Relaxed point defects in Ca4As3 (Pbam)

Each is one defect in a periodic cell, named by the atoms that it adds and removes. Nearby atoms may have rearranged, and its site needn't be the most stable one. Unless it was free, the lattice is the bulk crystal's, which may come from another functional.

Ge in place of one As atom (As23Ca32Ge, charge +3), relaxed in r2SCAN+rVV10:
56
Lattice="0 0 10.3457 11.4802 0 0 0 12.0175 0" pbc="T T T"
Ca 6.964 2.513 0.003
Ca 1.148 3.373 -0.001
As 4.184 4.265 0.004
Ca 8.851 5.071 0.007
Ca 2.558 6.677 0.014
Ca 10.315 8.328 0.006
Ca 5.177 9.517 0.002
Ge 2.204 9.673 0.045
As 5.88 0.042 1.275
As 11.441 5.867 1.277
Ca 5.672 6.097 1.957
As 3.657 8.452 2.139
Ca 11.425 0.044 2.152
As 1.972 1.994 2.4
As 7.591 3.967 2.437
As 9.711 9.818 2.376
Ca 4.693 2.914 2.8
Ca 10.363 3.184 2.76
Ca 6.917 9.329 2.876
Ca 0.909 8.702 2.962
Ca 9.347 6.703 3.336
Ca 3.702 11.377 3.322
Ca 7.749 0.927 3.382
Ca 1.923 5.077 3.355
As 5.286 1.282 5.17
As 10.006 1.301 5.196
Ca 1.497 1.662 5.166
Ca 7.084 4.426 5.181
As 10.967 4.703 5.17
As 4.149 4.856 5.175
As 0.36 7.027 5.176
As 7.132 7.46 5.171
Ca 4.025 7.936 5.174
Ca 9.95 10.313 5.163
As 1.557 10.604 5.185
As 6.144 10.946 5.174
Ca 7.73 0.947 6.963
Ca 1.925 5.081 6.985
Ca 9.341 6.699 7.019
Ca 3.704 11.387 7.016
Ca 0.91 8.698 7.392
Ca 4.68 2.922 7.533
Ca 6.922 9.326 7.471
Ca 10.357 3.206 7.593
As 1.963 2.008 7.938
As 7.585 3.978 7.923
Ca 11.395 0.069 8.029
As 9.724 9.795 7.967
As 3.635 8.442 8.236
Ca 5.67 6.105 8.388
As 5.874 0.037 9.073
As 11.442 5.869 9.077
Ca 3.314 0.922 10.344
As 9.988 1.683 10.331
As 7.38 7.692 10.339
Ca 8.505 11.152 10.34

Ge in place of one As atom (As23Ca32Ge, charge +1), relaxed in r2SCAN+rVV10:
56
Lattice="0 0 10.3457 11.4802 0 0 0 12.0175 0" pbc="T T T"
Ca 2.536 6.819 0.023
Ca 6.894 2.386 0.057
As 3.612 3.946 0.826
As 11.394 6.03 1.248
As 5.782 11.912 1.249
Ca 0.069 0.079 1.834
Ca 5.645 5.916 2.072
Ge 2.059 2.334 2.296
As 7.602 3.853 2.411
As 3.822 8.094 2.377
As 9.601 9.964 2.376
Ca 1.059 8.88 2.731
Ca 6.809 9.146 2.688
Ca 10.395 3.266 2.819
Ca 4.851 2.759 3.141
Ca 7.845 0.644 3.335
Ca 2.108 5.28 3.304
Ca 9.434 6.867 3.339
Ca 3.754 11.205 3.303
As 9.997 1.367 5.136
Ca 1.522 1.699 5.114
As 10.996 4.945 5.144
As 0.42 7.294 5.136
Ca 4.244 7.823 5.149
Ca 10.089 10.337 5.14
As 1.578 10.68 5.13
As 5.384 0.967 5.234
Ca 7.393 4.351 5.177
As 7.263 7.389 5.221
As 6.218 10.648 5.156
As 4.319 4.771 5.252
Ca 1.998 5.293 6.918
Ca 7.846 0.714 7.007
Ca 9.5 6.939 6.98
Ca 3.717 11.16 7.004
Ca 4.704 2.747 7.355
Ca 10.354 3.241 7.442
Ca 1.059 8.869 7.563
Ca 6.835 9.223 7.619
As 1.904 2.241 7.874
Ca 5.849 6.078 7.899
As 3.783 8.014 7.948
As 9.614 9.951 7.916
As 7.494 3.766 7.964
Ca 0.042 0.062 8.334
As 11.416 6.018 9.054
As 5.742 11.972 9.061
Ca 0.841 3.455 10.249
Ca 3.176 0.919 10.299
As 9.858 1.734 10.286
Ca 8.781 5.091 10.315
As 7.221 7.626 10.279
Ca 10.226 8.481 10.325
Ca 4.515 9.471 10.315
As 1.586 10.343 10.286
Ca 8.38 11.15 10.317

Ge in place of one As atom (As23Ca32Ge, charge +2, atomic moments summing to 0.5 μB), relaxed in r2SCAN+rVV10:
56
Lattice="0 0 10.3457 11.4802 0 0 0 12.0175 0" pbc="T T T"
Ca 2.511 6.848 0.021
Ca 6.936 2.364 0.057
As 3.568 3.926 0.859
As 11.378 6.042 1.24
As 5.782 11.912 1.247
Ca 0.042 0.061 1.914
Ca 5.648 5.918 2.08
Ge 2.089 2.398 2.332
As 7.603 3.861 2.398
As 3.806 8.076 2.372
As 9.587 9.954 2.39
Ca 1.043 8.882 2.72
Ca 6.799 9.138 2.69
Ca 10.38 3.288 2.808
Ca 4.928 2.725 3.102
Ca 7.853 0.615 3.333
Ca 2.086 5.387 3.287
Ca 9.418 6.864 3.336
Ca 3.765 11.172 3.297
As 10.002 1.383 5.118
As 10.996 4.949 5.137
As 0.412 7.304 5.135
Ca 4.213 7.846 5.148
Ca 10.109 10.358 5.149
As 1.583 10.68 5.12
As 5.385 0.948 5.217
Ca 1.51 1.675 5.15
Ca 7.439 4.293 5.173
As 4.308 4.74 5.195
As 7.208 7.328 5.217
As 6.214 10.633 5.154
Ca 1.997 5.303 6.905
Ca 7.849 0.701 6.987
Ca 9.492 6.948 6.967
Ca 3.726 11.149 6.996
Ca 4.728 2.73 7.333
Ca 10.359 3.247 7.44
Ca 1.05 8.88 7.565
Ca 6.829 9.216 7.617
As 1.925 2.259 7.894
Ca 5.861 6.078 7.895
As 3.765 7.993 7.949
As 9.611 9.959 7.915
As 7.492 3.741 7.967
Ca 0.048 0.07 8.371
As 11.408 6.034 9.043
As 5.751 11.967 9.058
Ca 0.828 3.502 10.24
Ca 3.202 0.915 10.29
As 9.905 1.75 10.326
Ca 8.775 5.101 10.308
As 7.212 7.63 10.279
Ca 10.21 8.485 10.328
Ca 4.525 9.46 10.313
As 1.601 10.379 10.32
Ca 8.382 11.143 10.325

Ge in place of one As atom (As47Ca64Ge, charge -1), relaxed in r2SCAN+rVV10:
112
Lattice="11.4802 0 10.3457 -11.4802 0 10.3457 0 -12.0175 10.3457" pbc="T T T"
As 0.441 -4.83 5.148
Ca -1.439 -1.648 5.176
As 1.546 -1.367 5.184
Ca -2 -5.227 6.999
Ca 3.706 -0.8 7.009
Ca 1.064 -3.202 7.543
Ca -4.663 -2.836 7.531
As 3.862 -3.892 7.932
As -1.875 -2.121 7.936
Ca 0.007 -0.006 8.419
As -0.001 -6.008 9.073
As -5.741 -0.002 9.085
As 5.74 -0.002 9.085
As -1.614 -10.322 10.342
As -4.178 -4.271 10.347
As 7.34 -4.299 10.342
Ca -6.899 -2.492 10.344
Ca 4.571 -2.489 10.344
As 1.612 -1.697 10.342
Ca -3.146 -0.924 10.343
Ca 8.331 -0.926 10.344
Ca 1.178 -8.47 10.365
Ca -2.578 -6.911 10.365
Ca 2.577 -5.108 10.366
Ca -1.179 -3.548 10.369
As -5.741 0.001 11.607
As 5.74 0.001 11.606
Ge -0.001 -6.01 11.654
Ca -0.008 -12.016 12.267
Ca -5.744 -6.007 12.278
Ca 5.744 -6.01 12.277
Ca 0.006 -0.003 12.268
As 1.898 -9.934 12.76
As -3.886 -8.149 12.762
As -7.626 -3.886 12.763
As 3.885 -3.87 12.764
As -1.899 -2.084 12.763
As 9.6 -2.123 12.762
Ca -1.065 -8.806 13.137
Ca 1.063 -3.214 13.136
Ca 4.672 -9.183 13.168
Ca -10.411 -3.167 13.156
Ca -4.674 -2.835 13.166
Ca 6.809 -2.835 13.167
Ca -3.71 -11.209 13.689
Ca 2.009 -6.81 13.691
Ca -2.011 -5.211 13.69
Ca 9.45 -5.223 13.686
Ca -7.781 -0.772 13.694
Ca 3.709 -0.808 13.687
As -6.187 -10.843 15.523
As 5.3 -10.841 15.523
As -1.548 -10.652 15.517
Ca 1.433 -10.371 15.513
Ca -4.303 -7.657 15.514
Ca 7.18 -7.659 15.517
As -7.297 -7.372 15.526
As 4.191 -7.373 15.523
As -0.444 -7.189 15.541
As 0.444 -4.831 15.541
As -4.193 -4.646 15.522
As 7.297 -4.647 15.524
Ca -7.182 -4.36 15.519
Ca 4.303 -4.362 15.516
Ca -1.434 -1.648 15.515
As 1.548 -1.366 15.516
As -5.3 -1.177 15.521
As 6.186 -1.175 15.521
Ca -3.709 -11.232 17.346
Ca -9.481 -6.79 17.346
Ca -2.027 -5.224 17.348
Ca 3.708 -0.788 17.345
Ca 7.773 -11.219 17.357
Ca 2.026 -6.794 17.35
Ca -6.818 -9.183 17.88
Ca 4.671 -9.183 17.875
Ca -1.073 -8.845 17.882
Ca 10.416 -8.815 17.891
Ca 1.072 -3.173 17.881
Ca -4.671 -2.836 17.872
As -9.607 -9.897 18.279
As 1.878 -9.899 18.27
As -3.861 -8.129 18.269
As 7.617 -8.125 18.276
As 3.86 -3.888 18.27
As -1.879 -2.12 18.272
Ca -5.745 -6.016 18.766
Ca 5.743 -6.003 18.766
As -0.001 -6.009 19.432
Ca -8.335 -11.095 20.686
Ca 3.149 -11.093 20.687
As -1.596 -10.297 20.688
Ca -4.582 -9.527 20.687
Ca 6.908 -9.53 20.685
Ca 1.168 -8.495 20.687
As -7.303 -7.747 20.696
As 4.139 -7.719 20.691
Ca -2.597 -6.931 20.687
Ca 2.596 -5.087 20.687
Ca -1.169 -3.523 20.689
As 1.595 -1.721 20.687
As 0 -6.009 21.951
As 1.879 -9.896 23.105
As -3.856 -8.133 23.107
Ca 4.67 -9.182 23.515
Ca -1.071 -8.851 23.503
Ca -3.699 -11.245 24.041
Ca 2.029 -6.795 24.033
As -0.442 -7.188 25.84
As -1.546 -10.651 25.877
Ca 1.439 -10.37 25.864
Ca -0.006 -12.012 29.11

One interstitial H atom (As24Ca32H, charge +1), loosely relaxed in r2SCAN+rVV10:
57
Lattice="0 0 10.3457 11.4802 0 0 0 12.0175 0" pbc="T T T"
Ca 3.156 0.938 0.02
As 9.912 1.724 0.034
Ca 6.949 2.467 0.016
Ca 1.178 3.522 0.02
Ca 8.886 5.099 0.011
Ca 2.6 6.905 0.011
Ca 10.3 8.497 0.021
Ca 4.565 9.525 0.015
As 1.603 10.322 0.036
Ca 8.33 11.082 0.022
As 5.745 0.001 1.279
As 0 6.015 1.288
Ca 0.003 0.01 1.945
Ca 5.754 6.009 1.876
As 7.622 3.905 2.415
As 3.854 8.083 2.411
As 1.908 2.144 2.475
As 9.591 9.901 2.454
Ca 4.721 2.816 2.784
Ca 10.42 3.194 2.811
Ca 1.065 8.834 2.796
Ca 6.797 9.174 2.844
Ca 7.786 0.738 3.342
Ca 2.034 5.261 3.339
Ca 3.691 11.284 3.333
Ca 9.438 6.8 3.374
As 5.329 1.184 5.188
As 9.895 1.392 5.178
Ca 1.349 1.558 5.196
Ca 7.385 4.197 5.191
As 4.271 4.679 5.202
As 11.056 4.839 5.194
H 5.429 5.805 5.213
As 0.454 7.2 5.194
As 7.219 7.316 5.223
Ca 4.161 7.919 5.187
Ca 10.095 10.395 5.194
As 1.592 10.601 5.179
As 6.14 10.831 5.188
Ca 7.791 0.743 7.029
Ca 9.447 6.813 7.029
Ca 3.697 11.269 7.036
Ca 2.035 5.261 7.057
Ca 4.714 2.796 7.599
Ca 10.423 3.183 7.564
Ca 1.06 8.85 7.58
Ca 6.806 9.19 7.555
As 1.896 2.132 7.912
As 9.605 9.92 7.942
As 7.627 3.875 7.963
As 3.841 8.104 7.963
Ca 5.765 6.017 8.401
Ca 0.01 0.011 8.494
As 11.473 6.009 9.1
As 5.74 12.01 9.095
As 4.154 4.272 10.34
As 7.34 7.742 10.341

One interstitial H atom (As24Ca32H, atomic moments summing to 0.5 μB), loosely relaxed in r2SCAN+rVV10:
57
Lattice="0 0 10.3457 11.4802 0 0 0 12.0175 0" pbc="T T T"
Ca 3.148 0.961 0.014
As 9.907 1.724 0.011
Ca 6.953 2.478 0.017
Ca 1.158 3.602 0.016
As 4.162 4.271 0.024
Ca 8.982 5.111 0.018
Ca 2.507 6.893 0.018
As 7.332 7.746 0.028
Ca 10.319 8.416 0.015
Ca 4.557 9.514 0.013
As 1.609 10.324 0.014
Ca 8.338 11.06 0.016
As 5.746 0 1.283
As 11.473 6.004 1.477
Ca -0.001 0.009 1.904
Ca 5.752 6.01 1.935
As 7.625 3.885 2.417
As 3.849 8.106 2.409
As 9.598 9.908 2.442
As 1.897 2.128 2.461
Ca 4.707 2.816 2.784
Ca 10.442 3.238 2.817
Ca 1.044 8.794 2.798
Ca 6.806 9.175 2.842
Ca 7.797 0.759 3.348
Ca 3.678 11.265 3.338
Ca 2.012 5.266 3.361
Ca 9.467 6.795 3.39
As 5.331 1.183 5.195
As 9.906 1.397 5.194
Ca 1.357 1.555 5.189
Ca 7.392 4.198 5.195
As 4.306 4.702 5.172
As 11.056 4.844 5.189
H 5.432 5.802 5.177
As 0.449 7.201 5.189
As 7.193 7.299 5.196
Ca 4.152 7.914 5.187
Ca 10.095 10.397 5.188
As 1.586 10.594 5.199
As 6.14 10.831 5.194
Ca 7.807 0.751 7.047
Ca 2.016 5.276 7.009
Ca 9.469 6.795 6.995
Ca 3.685 11.262 7.052
Ca 6.805 9.166 7.548
Ca 4.711 2.82 7.588
Ca 10.439 3.244 7.565
Ca 1.042 8.79 7.585
As 1.901 2.138 7.912
As 9.595 9.91 7.94
As 7.619 3.89 7.968
As 3.848 8.09 7.968
Ca 0.007 0.011 8.464
Ca 5.761 6.016 8.486
As -0.001 6.02 8.903
As 5.74 12.01 9.101

One interstitial H atom (As48Ca64H, charge -1), loosely relaxed in r2SCAN+rVV10:
113
Lattice="11.4802 0 10.3457 -11.4802 0 10.3457 0 -12.0175 10.3457" pbc="T T T"
As 1.593 -1.384 5.114
As 0.482 -4.781 5.172
Ca -1.382 -1.655 5.155
Ca -2.011 -5.194 7.009
Ca 3.712 -0.774 6.971
Ca 1.065 -3.12 7.547
Ca -4.649 -2.819 7.532
As 3.847 -3.876 7.926
As -1.84 -2.186 7.916
As 0.002 -6.022 9.092
As 5.728 0.001 9.062
Ca 1.196 -8.494 10.341
Ca -2.607 -6.925 10.323
Ca 2.587 -5.082 10.349
As -4.15 -4.304 10.32
As 7.337 -4.294 10.316
Ca -6.891 -2.475 10.333
Ca 4.563 -2.486 10.34
Ca 8.333 -0.931 10.331
Ca -3.083 -0.826 10.326
Ca -1.184 -3.533 10.356
As 1.59 -1.717 10.425
As -0.005 -6.021 11.609
As 5.729 -0.005 11.577
Ca -5.749 -6 12.222
Ca 5.739 -5.993 12.204
Ca -0.038 -11.987 12.338
As 1.911 -9.896 12.748
As -3.886 -8.105 12.73
As -7.601 -3.886 12.741
As 9.598 -2.151 12.75
As 3.86 -3.901 12.761
As -1.882 -2.133 12.76
Ca -1.086 -8.815 13.073
Ca -10.392 -3.171 13.108
Ca -4.66 -2.825 13.137
Ca 4.685 -9.164 13.165
Ca 1.064 -3.197 13.175
Ca 6.807 -2.845 13.151
Ca -3.736 -11.236 13.612
Ca 2.01 -6.813 13.704
Ca -2.04 -5.227 13.692
Ca 9.46 -5.206 13.709
Ca -7.746 -0.771 13.658
Ca 3.697 -0.785 13.675
As -1.517 -10.699 15.233
As -6.198 -10.854 15.501
As 5.318 -10.833 15.505
Ca 1.412 -10.39 15.503
Ca -4.281 -7.649 15.501
Ca 7.121 -7.622 15.527
As -7.266 -7.35 15.54
As -0.474 -7.227 15.5
As 0.413 -4.863 15.532
As -4.187 -4.63 15.528
As 7.287 -4.633 15.533
Ca 4.295 -4.36 15.52
Ca -7.192 -4.317 15.507
Ca -1.483 -1.706 15.526
As 1.531 -1.36 15.51
As -5.273 -1.166 15.497
As 6.161 -1.193 15.494
As 4.153 -7.376 15.556
Ca -3.644 -11.268 17.223
Ca 7.772 -11.209 17.333
Ca 3.714 -0.804 17.34
Ca 1.967 -6.853 17.361
Ca -9.419 -6.767 17.372
Ca -2.047 -5.277 17.372
Ca -1.129 -9.006 17.82
Ca -6.783 -9.197 17.87
Ca 4.63 -9.202 17.878
Ca 10.418 -8.835 17.877
Ca 1.062 -3.183 17.87
Ca -4.666 -2.822 17.871
H -1.91 -10.946 18.287
As -9.579 -9.904 18.29
As 1.822 -9.939 18.29
As -3.84 -8.111 18.272
As 7.613 -8.129 18.262
As 3.862 -3.869 18.272
As -1.873 -2.132 18.281
Ca -5.736 -5.998 18.727
Ca 5.724 -6.011 18.722
Ca -0.126 -11.978 18.961
As -5.702 -12.003 19.404
As 0.003 -6.017 19.458
Ca -8.322 -11.112 20.688
Ca 3.121 -11.103 20.704
As 9.868 -10.306 20.662
Ca -4.561 -9.512 20.694
Ca 6.888 -9.525 20.668
Ca 1.1 -8.528 20.744
As -7.327 -7.71 20.66
As 4.121 -7.732 20.66
Ca -2.556 -6.973 20.718
Ca 2.6 -5.094 20.678
Ca -1.174 -3.536 20.683
As 1.597 -1.701 20.688
As -1.602 -10.251 21.12
As -5.711 -12.012 21.932
As 0.02 -5.981 21.978
Ca 0.019 -12.004 22.817
As 1.929 -9.883 23.147
As -3.881 -8.076 23.138
Ca 4.689 -9.165 23.512
Ca -1.063 -8.8 23.642
Ca -3.621 -11.189 23.975
Ca 2.051 -6.784 24.051
As -1.494 -10.702 25.907
Ca 1.502 -10.356 25.893
As -0.395 -7.131 25.918
Ca -0.005 -12.014 29.093
